Relaxed structures from a DFT study of one Ar atom in amorphous SiBCN with 8% H (modelled as Si28B24N54C8H10)

They can include metastable forms, forms that only their symmetry keeps from distorting, and reference structures, such as a clean host or a free molecule. Many lattices were held, and may come from another functional. Learned potentials proposed many of the starting structures, and made any amorphous part.

A cell of the film (24 B, 8 C, 10 H, 54 N and 28 Si atoms), relaxed in r2SCAN+rVV10:
124
Lattice="10.8446 0.0363 -0.2325 0.0377 11.1321 0.0623 -0.2344 0.0622 10.9848" pbc="T T T"
N 6.258 0.469 0.062
N 4.574 4.094 0.099
H 8.771 0.971 0.183
N 8.029 6.849 0.159
B 2.195 7.24 0.267
N 4.081 1.286 0.381
Si 3.384 2.844 0.365
C 7.343 4.067 0.545
N 3.617 7.685 0.495
N 8.39 1.836 0.558
H 0.2 7.724 0.747
B 5.806 4.577 0.852
N 1.154 8.046 0.905
C 1.298 11.092 1.012
B 6.236 9.029 1.291
Si 5.252 0.385 1.447
N 5.753 5.742 1.737
Si 7.281 6.7 1.677
N 5.093 9.812 1.747
Si 1.212 9.465 1.931
N 2.613 2.626 1.984
B 8.092 4.279 2
Si 1.554 1.288 2.083
Si 3.938 8.527 2.073
Si 7.777 1.657 2.172
N 6.98 8.287 2.28
N 8.596 0.251 2.591
N 6.111 1.205 2.648
N 8.241 5.624 2.557
H 2.738 5.168 2.772
N 2.668 9.349 2.817
N 8.382 3.154 2.893
H 8.036 10.627 2.975
N -0.015 9.645 3.108
Si 10.13 0.09 3.244
Si 4.889 5.745 3.227
N 0.356 1.455 3.289
N 3.525 4.737 3.257
N 4.396 7.386 3.347
Si 3.282 3.084 3.58
B 6.728 8.336 3.716
Si 5.36 0.902 4.224
Si 7.672 5.768 4.157
B 2.823 9.971 4.177
N 6.048 5.115 4.42
C 3.639 0.119 4.46
B 0.652 2.31 4.452
N 4.712 2.573 4.477
N 7.421 7.401 4.528
N 5.718 9.045 4.511
Si 8.771 3.319 4.608
B 4.644 8.1 4.612
N 2.044 2.624 4.727
Si 0.08 9.238 4.834
N 8.911 5.014 5.021
H 10.444 6.989 4.971
C 10.017 10.86 5.062
N 10.411 2.726 5.213
N 10.11 7.912 5.23
N 7.304 2.818 5.341
Si 5.785 3.662 5.321
C 1.834 9.108 5.286
N 6.736 11.119 5.286
H 7.002 7.427 5.458
B 6.096 9.855 5.631
Si 2.789 1.304 5.732
H 2.642 4.055 5.684
N 3.971 7.888 5.848
Si 8.413 10.839 5.858
B 2.522 7.869 6.005
H 7.361 2.162 6.107
N 2.906 4.882 6.225
B 9.104 7.959 6.23
N 1.406 0.374 6.304
Si 10.57 0.971 6.343
B 8.939 5.325 6.422
B 2.038 10.165 6.395
N 8.486 9.234 6.615
B 1.858 5.58 6.94
N 8.753 6.671 6.936
N 8.854 0.913 6.981
Si 10.693 3.566 6.974
N 5.103 3.813 6.96
N 5.906 9.398 7.05
N 9.115 4.119 7.246
B 3.905 4.632 7.232
N 2.136 7.004 7.183
Si 4.355 8.778 7.292
N 3.114 9.974 7.333
H 5.713 0.614 7.542
C 3.41 1.808 7.517
B 4.914 2.448 7.482
N 6.058 1.568 7.649
N 0.903 4.795 7.766
N 0.305 2.089 7.895
Si 7.431 9.3 7.917
Si 7.706 1.294 8.237
B 3.197 6.775 8.207
Si 3.3 0.12 8.325
B 8.193 6.644 8.257
B 8.367 4.037 8.476
Si 1.833 2.069 8.655
C 3.493 5.268 8.68
N 4.057 7.84 8.685
N 7.977 5.357 8.928
N 7.719 7.891 8.872
N 7.514 10.734 8.927
N 8.016 2.79 9.198
Si 1.85 4.836 9.327
N 1.918 0.443 9.354
N 4.64 10.979 9.379
B 4.42 5.069 9.929
N 1.985 3.197 10.002
Si 6.184 10.447 9.962
N 5.486 6.045 10.069
Si 4.708 7.625 10.266
B 7.328 7.934 10.255
B 4.736 0.772 10.399
Si 7.124 5.546 10.36
N 1.45 6.106 10.492
B 1.53 0.187 10.615
H 0.436 6.094 10.633
B 7.718 2.901 10.671
C 6.132 8.796 10.723

A cell of the film with one added Ar (1 Ar, 24 B, 8 C, 10 H, 54 N and 28 Si atoms), relaxed in r2SCAN+rVV10:
125
Lattice="10.8446 0.0363 -0.2325 0.0377 11.1321 0.0623 -0.2344 0.0622 10.9848" pbc="T T T"
N 6.141 0.535 0.014
N 4.601 4.031 0.101
N 8.014 6.864 0.142
H 8.745 0.963 0.16
N 3.841 1.128 0.258
B 2.179 7.23 0.266
Si 3.336 2.862 0.402
N 8.33 1.817 0.523
C 7.359 4.076 0.527
N 3.614 7.66 0.496
H 0.193 7.717 0.756
B 5.825 4.551 0.855
N 1.151 8.031 0.908
C 1.685 11.081 1.156
B 6.222 9.021 1.28
Si 5.206 0.332 1.423
N 5.762 5.714 1.738
Si 7.282 6.7 1.666
N 5.059 9.786 1.734
Si 1.255 9.475 1.898
B 8.107 4.286 1.983
Si 7.763 1.666 2.149
N 2.783 2.577 2.064
Si 3.931 8.466 2.078
N 6.968 8.289 2.269
Si 1.973 1.064 2.464
N 8.255 5.632 2.542
N 8.617 0.288 2.58
N 6.067 1.199 2.591
N 8.381 3.156 2.876
H 2.713 5.266 2.943
N 2.645 9.176 2.884
H 8.097 10.621 2.93
N 0.009 9.682 3.074
Si 10.174 0.135 3.217
Si 4.923 5.733 3.241
N 0.475 1.423 3.337
N 3.526 4.795 3.336
N 4.457 7.367 3.348
Si 3.319 3.143 3.619
B 6.694 8.333 3.704
Si 7.688 5.769 4.146
Si 5.328 0.92 4.177
B 2.757 9.886 4.166
C 3.463 0.187 4.273
N 6.079 5.097 4.424
B 0.673 2.322 4.453
N 4.738 2.575 4.489
N 7.385 7.397 4.514
N 5.689 9.057 4.509
Si 8.789 3.324 4.597
B 4.635 8.092 4.614
N 2.054 2.691 4.752
Si 0.043 9.25 4.798
H 10.411 7.004 4.945
N 8.936 5.024 5.005
C 9.985 10.871 5.034
N 10.412 2.717 5.219
N 10.062 7.927 5.185
N 7.331 2.825 5.343
Si 5.812 3.657 5.343
C 1.787 9.094 5.302
N 6.666 11.151 5.259
H 6.964 7.409 5.443
B 6.07 9.869 5.622
Si 2.735 1.344 5.738
H 2.635 4.061 5.705
N 3.942 7.895 5.84
Si 8.378 10.857 5.82
B 2.492 7.862 6.017
H 7.412 2.147 6.087
N 2.904 4.888 6.246
B 9.06 7.973 6.19
N 1.373 0.384 6.292
Si 10.539 0.98 6.329
B 8.947 5.337 6.408
B 1.996 10.172 6.386
N 8.424 9.247 6.566
N 8.733 6.686 6.913
N 8.816 0.919 6.956
Si 10.694 3.557 6.99
N 5.107 3.818 6.969
B 1.851 5.575 6.955
N 5.876 9.421 7.041
N 9.118 4.136 7.239
B 3.905 4.634 7.246
N 2.128 6.999 7.197
Si 4.327 8.794 7.285
N 3.097 9.994 7.289
H 5.694 0.616 7.54
C 3.394 1.811 7.487
B 4.896 2.446 7.471
N 6.039 1.569 7.648
N 0.896 4.792 7.776
N 0.282 2.074 7.917
Si 7.405 9.316 7.897
Si 7.688 1.308 8.222
B 8.169 6.658 8.232
B 3.192 6.772 8.215
Si 3.255 0.131 8.307
B 8.357 4.054 8.457
Si 1.796 2.024 8.725
C 3.488 5.264 8.698
N 4.047 7.849 8.678
N 7.689 7.903 8.85
N 7.955 5.373 8.905
Ar 0.079 9.129 8.897
N 7.508 10.747 8.926
N 8.006 2.804 9.177
Si 1.839 4.832 9.334
N 4.63 10.928 9.311
N 2.005 0.467 9.452
B 4.419 5.048 9.94
Si 6.17 10.471 9.944
N 1.962 3.216 10.033
N 5.469 6.04 10.082
B 7.316 7.951 10.239
B 4.64 0.72 10.319
Si 7.116 5.556 10.346
Si 4.694 7.627 10.259
N 1.436 6.105 10.486
B 7.706 2.906 10.644
H 0.422 6.094 10.628
C 6.124 8.819 10.715
B 2.197 0.418 10.896

A cell of the film with one added Ar (1 Ar, 24 B, 8 C, 10 H, 54 N and 28 Si atoms), relaxed in r2SCAN+rVV10:
125
Lattice="10.8446 0.0363 -0.2325 0.0377 11.1321 0.0623 -0.2344 0.0622 10.9848" pbc="T T T"
N 6.139 0.529 0.007
N 4.595 4.027 0.094
N 8.012 6.856 0.148
H 8.748 0.962 0.159
N 3.839 1.122 0.246
B 2.172 7.245 0.229
Si 3.334 2.854 0.398
N 8.329 1.813 0.522
C 7.35 4.069 0.528
N 3.61 7.651 0.483
H 0.184 7.775 0.659
B 5.815 4.548 0.849
N 1.142 8.074 0.833
C 1.685 11.092 1.155
B 6.216 9.016 1.278
Si 5.202 0.325 1.414
N 5.748 5.714 1.73
Si 7.266 6.696 1.666
N 5.05 9.779 1.726
Si 1.25 9.483 1.873
B 8.086 4.28 1.987
Si 7.761 1.659 2.147
N 2.795 2.568 2.064
Si 3.924 8.453 2.066
N 6.96 8.285 2.269
Si 1.989 1.055 2.475
N 8.223 5.625 2.549
N 8.618 0.285 2.577
N 6.065 1.186 2.586
Ar 0.413 5.226 2.703
N 8.373 3.152 2.875
H 2.747 5.245 2.928
N 2.631 9.158 2.866
H 8.1 10.62 2.935
N 0.009 9.679 3.062
Si 10.178 0.133 3.21
Si 4.929 5.727 3.242
N 0.482 1.418 3.337
N 3.549 4.778 3.34
N 4.452 7.36 3.342
Si 3.329 3.132 3.619
B 6.686 8.332 3.704
B 2.748 9.87 4.148
Si 5.328 0.906 4.171
Si 7.68 5.77 4.157
C 3.45 0.18 4.251
B 0.676 2.32 4.449
N 6.078 5.093 4.432
N 4.743 2.557 4.495
N 7.379 7.401 4.52
N 5.677 9.057 4.502
Si 8.787 3.322 4.595
B 4.628 8.086 4.607
N 2.058 2.685 4.751
Si 0.044 9.242 4.786
H 10.411 6.995 4.937
N 8.933 5.022 5.005
C 9.987 10.865 5.026
N 10.413 2.716 5.213
N 10.063 7.918 5.177
N 7.333 2.818 5.344
Si 5.813 3.647 5.346
C 1.788 9.085 5.291
N 6.67 11.137 5.26
H 6.962 7.419 5.45
B 6.07 9.858 5.621
Si 2.735 1.336 5.734
H 2.633 4.062 5.697
N 3.942 7.883 5.834
Si 8.385 10.849 5.823
B 2.491 7.854 6.012
H 7.42 2.139 6.086
N 2.903 4.886 6.241
B 9.078 7.968 6.198
N 1.375 0.372 6.288
Si 10.542 0.974 6.323
B 8.951 5.332 6.41
B 2.001 10.161 6.375
N 8.457 9.245 6.586
B 1.848 5.573 6.949
N 8.746 6.681 6.918
N 8.818 0.916 6.954
Si 10.694 3.551 6.983
N 5.102 3.81 6.968
N 5.892 9.395 7.035
N 9.119 4.129 7.238
B 3.902 4.629 7.241
N 2.121 6.998 7.195
Si 4.335 8.782 7.277
N 3.106 9.986 7.275
H 5.693 0.609 7.543
C 3.392 1.799 7.485
B 4.893 2.438 7.471
N 6.038 1.563 7.648
N 0.894 4.786 7.769
N 0.284 2.068 7.908
Si 7.42 9.309 7.903
Si 7.689 1.303 8.22
B 8.184 6.653 8.24
B 3.189 6.767 8.211
Si 3.25 0.117 8.303
B 8.361 4.048 8.458
Si 1.794 2.013 8.722
C 3.485 5.259 8.692
N 4.049 7.841 8.671
N 7.967 5.368 8.911
N 7.71 7.9 8.859
N 7.508 10.743 8.925
N 8.006 2.8 9.176
Si 1.835 4.826 9.325
N 4.627 10.916 9.306
N 1.994 0.449 9.444
B 4.417 5.042 9.932
Si 6.169 10.463 9.94
N 1.958 3.208 10.028
N 5.47 6.031 10.074
B 7.321 7.945 10.244
B 4.639 0.713 10.309
Si 7.117 5.549 10.347
Si 4.695 7.618 10.252
N 1.429 6.111 10.462
B 7.701 2.901 10.644
H 0.412 6.114 10.584
C 6.125 8.811 10.713
B 2.193 0.415 10.89

A cell of the film with one added Ar (1 Ar, 24 B, 8 C, 10 H, 54 N and 28 Si atoms), relaxed in r2SCAN+rVV10:
125
Lattice="10.8446 0.0363 -0.2325 0.0377 11.1321 0.0623 -0.2344 0.0622 10.9848" pbc="T T T"
N 6.242 0.488 0.056
N 4.555 4.118 0.087
H 8.754 0.993 0.177
N 8.015 6.87 0.153
B 2.178 7.273 0.245
N 4.066 1.308 0.371
Si 3.367 2.865 0.353
C 7.322 4.088 0.538
N 3.601 7.704 0.484
N 8.373 1.858 0.553
H 0.182 7.785 0.685
B 5.786 4.604 0.839
N 1.138 8.095 0.862
C 1.268 11.123 0.997
B 6.218 9.051 1.284
Si 5.234 0.405 1.441
N 5.734 5.774 1.72
Si 7.261 6.725 1.668
N 5.075 9.832 1.739
Si 1.194 9.495 1.913
N 2.591 2.647 1.97
B 8.065 4.3 1.995
Si 1.519 1.321 2.062
Si 3.92 8.545 2.063
Si 7.759 1.679 2.166
N 6.965 8.311 2.274
N 8.578 0.273 2.586
N 6.094 1.225 2.642
H 2.805 5.125 2.639
N 8.205 5.643 2.554
N 2.647 9.369 2.801
N 8.363 3.177 2.887
H 8.015 10.654 2.978
Ar 0.475 5.599 3.091
N -0.031 9.667 3.097
Si 10.113 0.112 3.236
N 3.548 4.73 3.212
Si 4.884 5.766 3.217
N 0.334 1.481 3.279
N 4.378 7.405 3.339
Si 3.274 3.092 3.567
B 6.714 8.36 3.709
Si 5.346 0.917 4.219
Si 7.65 5.792 4.156
B 2.807 9.99 4.165
B 0.637 2.336 4.442
N 6.031 5.136 4.418
C 3.626 0.133 4.451
N 4.697 2.583 4.481
N 7.407 7.426 4.522
N 5.702 9.066 4.502
Si 8.754 3.341 4.602
B 4.63 8.12 4.603
N 2.032 2.642 4.715
Si 0.067 9.259 4.825
N 8.887 5.036 5.018
H 10.455 7.014 5.003
C 10.003 10.88 5.054
N 10.397 2.754 5.202
N 10.099 7.936 5.232
N 7.29 2.837 5.335
Si 5.771 3.679 5.315
C 1.821 9.128 5.274
N 6.723 11.137 5.279
H 6.991 7.456 5.453
B 6.082 9.874 5.624
Si 2.778 1.323 5.72
H 2.632 4.076 5.667
N 3.958 7.908 5.839
Si 8.4 10.86 5.852
B 2.509 7.889 5.993
H 7.346 2.178 6.099
N 2.896 4.904 6.208
B 9.091 7.982 6.229
N 1.393 0.394 6.294
Si 10.558 0.989 6.336
B 8.924 5.347 6.418
B 2.025 10.185 6.385
N 8.471 9.257 6.61
B 1.847 5.6 6.923
N 8.742 6.694 6.933
N 8.841 0.934 6.975
Si 10.679 3.587 6.96
N 5.09 3.834 6.954
N 5.891 9.417 7.043
N 9.102 4.14 7.24
B 3.891 4.653 7.22
N 2.122 7.023 7.169
Si 4.339 8.798 7.284
N 3.099 9.993 7.325
H 5.699 0.634 7.535
C 3.396 1.827 7.508
B 4.899 2.468 7.475
N 6.044 1.589 7.642
N 0.892 4.815 7.749
N 0.292 2.111 7.883
Si 7.415 9.321 7.911
Si 7.692 1.315 8.23
B 3.182 6.795 8.195
Si 3.285 0.14 8.316
B 8.181 6.665 8.253
B 8.355 4.058 8.47
Si 1.82 2.091 8.642
C 3.478 5.289 8.667
N 4.041 7.86 8.676
N 7.966 5.378 8.924
N 7.705 7.912 8.867
N 7.498 10.755 8.921
N 8.001 2.811 9.192
N 1.902 0.465 9.343
Si 1.834 4.859 9.313
N 4.624 10.999 9.371
B 4.404 5.09 9.916
N 1.968 3.22 9.989
Si 6.168 10.467 9.955
N 5.472 6.064 10.058
B 7.314 7.955 10.25
Si 4.693 7.643 10.257
B 4.721 0.792 10.392
Si 7.11 5.567 10.354
N 1.433 6.132 10.478
B 1.506 0.212 10.602
H 0.419 6.12 10.62
B 7.7 2.922 10.665
C 6.115 8.815 10.717

A cell of the film with one added Ar (1 Ar, 24 B, 8 C, 10 H, 54 N and 28 Si atoms), relaxed in r2SCAN+rVV10:
125
Lattice="10.8446 0.0363 -0.2325 0.0377 11.1321 0.0623 -0.2344 0.0622 10.9848" pbc="T T T"
Ar 9.649 9.712 -0.129
N 6.265 0.449 0.06
N 4.571 4.089 0.111
H 8.758 0.97 0.18
N 8.017 6.839 0.151
B 2.212 7.194 0.318
N 4.097 1.289 0.388
Si 3.384 2.839 0.39
C 7.339 4.059 0.548
N 3.627 7.666 0.517
N 8.381 1.833 0.559
B 5.806 4.566 0.86
H 0.237 7.599 0.912
N 1.184 7.96 1.012
C 1.445 11.037 1.09
B 6.232 9.022 1.288
Si 5.263 0.374 1.448
N 5.758 5.728 1.745
Si 7.283 6.692 1.675
N 5.091 9.804 1.752
N 2.654 2.613 2.02
B 8.098 4.272 2
Si 1.25 9.414 1.986
Si 3.957 8.503 2.095
Si 1.691 1.205 2.201
Si 7.786 1.652 2.178
N 6.981 8.282 2.276
N 8.62 0.255 2.597
N 8.25 5.619 2.554
N 6.121 1.19 2.652
H 2.736 5.186 2.838
N 8.391 3.149 2.896
N 2.692 9.285 2.885
H 8.065 10.616 2.955
N 0.001 9.634 3.132
Si 4.906 5.728 3.24
Si 10.151 0.086 3.258
N 0.397 1.429 3.316
N 3.532 4.742 3.296
N 4.422 7.363 3.359
Si 3.297 3.088 3.604
B 6.719 8.326 3.712
Si 5.364 0.899 4.227
Si 7.685 5.76 4.156
B 2.82 9.947 4.211
N 6.066 5.1 4.429
C 3.611 0.128 4.451
B 0.663 2.299 4.466
N 4.727 2.565 4.488
N 7.417 7.393 4.522
N 5.707 9.031 4.515
Si 8.78 3.312 4.612
B 4.64 8.079 4.625
N 2.051 2.632 4.748
Si 0.07 9.232 4.857
N 8.926 5.008 5.02
H 10.442 6.981 4.987
C 10.007 10.852 5.074
N 10.413 2.708 5.228
N 10.101 7.902 5.241
N 7.314 2.812 5.347
Si 5.795 3.653 5.335
C 1.817 9.103 5.32
N 6.719 11.112 5.29
H 6.997 7.413 5.451
B 6.08 9.845 5.63
H 2.626 4.059 5.695
Si 2.772 1.308 5.754
N 3.951 7.876 5.854
Si 8.401 10.83 5.861
B 2.503 7.86 6.024
H 7.384 2.145 6.103
N 2.888 4.882 6.242
B 9.088 7.947 6.233
N 1.391 0.376 6.32
Si 10.553 0.972 6.351
B 8.936 5.315 6.423
B 2.019 10.165 6.418
N 8.464 9.222 6.611
N 8.736 6.659 6.935
N 8.834 0.907 6.983
Si 10.685 3.557 6.997
N 5.091 3.814 6.966
B 1.842 5.574 6.963
N 5.878 9.384 7.042
N 9.104 4.109 7.249
B 3.893 4.633 7.241
N 2.117 6.998 7.204
Si 4.332 8.769 7.3
N 3.104 9.976 7.344
H 5.686 0.614 7.539
C 3.389 1.81 7.533
B 4.892 2.451 7.487
N 6.031 1.568 7.64
N 0.892 4.785 7.791
N 0.285 2.078 7.923
Si 7.397 9.285 7.903
Si 7.675 1.288 8.228
B 8.164 6.63 8.25
B 3.181 6.768 8.224
Si 3.283 0.121 8.34
B 8.348 4.026 8.474
Si 1.812 2.057 8.687
C 3.482 5.261 8.693
N 4.041 7.835 8.696
N 7.953 5.344 8.922
N 7.678 7.873 8.858
N 7.46 10.729 8.886
N 7.992 2.779 9.196
Si 1.847 4.82 9.348
N 1.915 0.437 9.39
N 4.625 10.978 9.386
B 4.41 5.061 9.94
N 1.979 3.188 10.028
Si 6.162 10.433 9.951
N 5.475 6.037 10.075
B 7.304 7.918 10.246
Si 4.699 7.615 10.273
B 4.741 0.771 10.403
Si 7.111 5.535 10.36
N 1.457 6.081 10.523
B 1.614 0.173 10.679
B 7.705 2.894 10.67
H 0.445 6.07 10.672
C 6.118 8.786 10.721

A cell of the film (24 B, 8 C, 10 H, 54 N and 28 Si atoms), relaxed in r2SCAN+rVV10:
124
Lattice="10.8446 0.0363 -0.2325 0.0377 11.1321 0.0623 -0.2344 0.0622 10.9848" pbc="T T T"
N 6.138 0.536 0.013
N 4.601 4.031 0.101
N 8.014 6.862 0.148
H 8.743 0.962 0.163
B 2.175 7.241 0.247
N 3.836 1.127 0.252
Si 3.336 2.861 0.4
N 8.328 1.816 0.526
C 7.357 4.075 0.531
N 3.612 7.659 0.491
H 0.187 7.76 0.69
B 5.823 4.549 0.857
N 1.145 8.063 0.86
C 1.676 11.094 1.153
B 6.22 9.02 1.282
Si 5.203 0.331 1.422
N 5.759 5.713 1.74
Si 7.278 6.699 1.671
N 5.056 9.785 1.733
Si 1.25 9.485 1.883
B 8.104 4.286 1.988
N 2.783 2.58 2.063
Si 3.926 8.463 2.073
Si 7.76 1.665 2.152
N 6.964 8.287 2.273
Si 1.967 1.071 2.46
N 8.25 5.632 2.549
N 8.613 0.289 2.583
N 6.064 1.196 2.591
N 8.377 3.156 2.879
H 2.714 5.259 2.935
N 2.636 9.174 2.872
H 8.092 10.626 2.944
N 0.008 9.685 3.069
Si 10.172 0.136 3.215
Si 4.92 5.733 3.243
N 0.472 1.426 3.337
N 3.525 4.794 3.339
N 4.452 7.368 3.346
Si 3.319 3.141 3.62
B 6.691 8.334 3.708
Si 5.327 0.915 4.178
Si 7.685 5.772 4.153
B 2.754 9.883 4.157
C 3.463 0.183 4.271
N 6.075 5.098 4.428
B 0.671 2.323 4.454
N 4.738 2.572 4.492
N 7.384 7.402 4.52
N 5.683 9.06 4.507
Si 8.787 3.325 4.6
B 4.631 8.092 4.612
N 2.054 2.689 4.753
Si 0.046 9.249 4.793
H 10.406 7.002 4.935
N 8.933 5.024 5.009
C 9.987 10.871 5.032
N 10.412 2.719 5.22
N 10.065 7.926 5.183
N 7.329 2.824 5.346
Si 5.81 3.656 5.346
C 1.79 9.092 5.296
N 6.672 11.144 5.264
H 6.967 7.418 5.451
B 6.073 9.865 5.623
Si 2.736 1.341 5.738
H 2.634 4.065 5.705
N 3.944 7.89 5.839
Si 8.386 10.856 5.827
B 2.494 7.861 6.017
H 7.411 2.146 6.089
N 2.904 4.89 6.248
B 9.078 7.974 6.203
N 1.375 0.379 6.293
Si 10.543 0.981 6.328
B 8.95 5.337 6.413
B 2.001 10.167 6.381
N 8.456 9.251 6.59
N 8.745 6.686 6.921
N 8.819 0.922 6.958
Si 10.695 3.557 6.99
N 5.103 3.816 6.971
B 1.85 5.578 6.956
N 5.891 9.405 7.039
N 9.119 4.135 7.243
B 3.903 4.634 7.248
N 2.125 7.003 7.2
Si 4.336 8.789 7.283
N 3.105 9.99 7.282
H 5.694 0.615 7.545
C 3.393 1.806 7.49
B 4.894 2.444 7.474
N 6.039 1.569 7.651
N 0.895 4.792 7.776
N 0.285 2.074 7.914
Si 7.419 9.315 7.906
Si 7.69 1.309 8.224
B 8.181 6.658 8.241
B 3.191 6.773 8.217
Si 3.252 0.123 8.306
B 8.36 4.053 8.462
Si 1.797 2.018 8.724
C 3.486 5.265 8.699
N 4.051 7.847 8.677
N 7.961 5.373 8.911
N 7.706 7.905 8.86
N 7.508 10.749 8.93
N 8.006 2.805 9.18
Si 1.837 4.831 9.333
N 4.628 10.924 9.311
N 1.994 0.454 9.446
B 4.419 5.048 9.94
Si 6.169 10.47 9.945
N 1.961 3.212 10.031
N 5.47 6.039 10.082
B 7.321 7.951 10.246
B 4.637 0.718 10.316
Si 7.117 5.555 10.349
Si 4.696 7.625 10.259
N 1.434 6.103 10.485
B 7.705 2.905 10.648
H 0.421 6.088 10.632
C 6.127 8.818 10.717
B 2.191 0.418 10.891

A cell of the film (24 B, 8 C, 10 H, 54 N and 28 Si atoms), relaxed in r2SCAN+rVV10:
124
Lattice="11.104 -0.0794 -0.009 -0.0814 11.1302 0.3757 -0.0096 0.3697 10.8631" pbc="T T T"
Si 5.937 3.827 0.319
N 5.605 5.483 0.298
N 10.893 7.183 0.257
C 2.479 7.531 0.477
N 3.838 10.144 0.512
N 9.081 8.944 0.556
B 8.115 7.822 0.721
N 10.778 3.306 0.755
N 2.265 4.773 0.787
N 10.939 10.322 1.149
H 5.471 5.826 1.258
B 2.197 6.136 1.263
Si 5.73 8.335 1.262
B 9.465 10.149 1.289
C 2.135 1.715 1.379
Si 3.913 2.247 1.397
Si 1.313 3.399 1.433
B 4.814 10.803 1.424
Si 2.925 9.002 1.597
N 8.945 0.026 1.777
Si 10.684 6.448 1.807
N 7.149 7.492 1.802
N 4.613 0.789 1.874
N 6.117 3.348 1.926
B 9.954 3.62 1.93
C 6.004 10.003 1.916
N 9.559 4.998 2.174
N 1.258 6.346 2.388
B 0.464 9.95 2.356
C 4.305 8.199 2.494
N 1.909 10.015 2.612
B 5.056 4.197 2.723
Si 2.075 0.534 2.838
N 3.891 3.36 2.768
N 9.907 7.485 2.828
Si 7.358 10.72 2.881
B 6.968 2.801 2.967
N 9.907 2.615 3.11
B 5.033 9.426 3.107
N 1.15 3.385 3.249
B 8.465 5.06 3.214
N 5.239 5.46 3.174
Si 10.023 0.107 3.269
B 0.179 2.313 3.338
B 9.571 8.772 3.36
N 0.467 0.958 3.481
N 10.641 9.676 3.477
Si 4.911 0.673 3.604
C 6.762 1.222 3.587
N 7.813 3.812 3.599
Si 7.317 7.453 3.595
Si 4.448 6.81 3.719
B 1.491 6.556 3.795
C 8.132 9.069 3.884
Si 2.756 2.945 3.961
B 9.83 6.598 3.975
N 3.188 1.206 4.076
N 8.426 6.173 4.17
N 4.892 10.09 4.404
N 2.832 6.551 4.516
N 8.924 0.105 4.621
Si 9.113 3.121 4.578
C 0.148 6.372 4.636
N 5.859 7.542 4.56
B 7.827 1.117 4.74
H 5.971 4.06 4.997
B 8.11 9.953 5.128
Si 0.631 4.582 5.168
N 2.317 3.892 5.336
Si 5.645 8.939 5.536
N 8.143 2.18 5.659
N 10.245 3.815 5.677
N 5.953 3.568 5.898
Si 2.873 5.433 5.859
H 0.782 9.192 6.143
N 7.093 9.72 6.116
B 7.331 3.191 6.311
Si 0.142 6.932 6.447
N 4.344 5.372 6.678
N 1.214 5.539 6.77
B 5.079 4.074 6.885
H 8.915 6.705 6.867
N 4.796 8.284 6.867
N 0.723 8.527 6.915
H 7.067 10.231 6.994
Si 9.656 4.502 7.223
N 9.781 6.245 7.154
N 7.992 4.012 7.361
H 4.128 8.878 7.362
Si 4.89 6.726 7.631
H 4.592 1.013 7.855
B 1.049 4.84 8.1
N 5.354 3.527 8.223
N 10.885 4.121 8.459
Si 6.792 4.483 8.549
N 6.324 6.2 8.478
Si 1.176 8.943 8.564
N 4.285 1.243 8.802
N 2.271 5.078 8.822
B 2.443 6.502 8.865
N 3.726 7.047 8.854
N 2.817 9.638 9.005
N 1.25 7.316 9.147
B 4.673 2.602 9.171
H 8.528 7.538 9.6
N 11.024 9.605 9.6
H 9.366 1.412 9.694
N 10.383 1.489 9.665
N 1.785 0.653 9.923
Si 11.01 3.103 9.913
Si 3.177 11.1 9.885
Si 3.721 8.359 9.966
N 1.602 3.05 10.086
N 7.28 3.966 10.111
Si 6.329 6.928 10.08
Si 2.806 4.276 10.209
N 7.966 7.336 10.427
N 5.406 8.398 10.417
Si 0.131 11.244 10.384
H 8.098 4.447 10.497
C 4.374 3.311 10.58
B 1.126 7.585 10.565
B 10.3 8.806 10.679
B 1.885 1.814 10.773
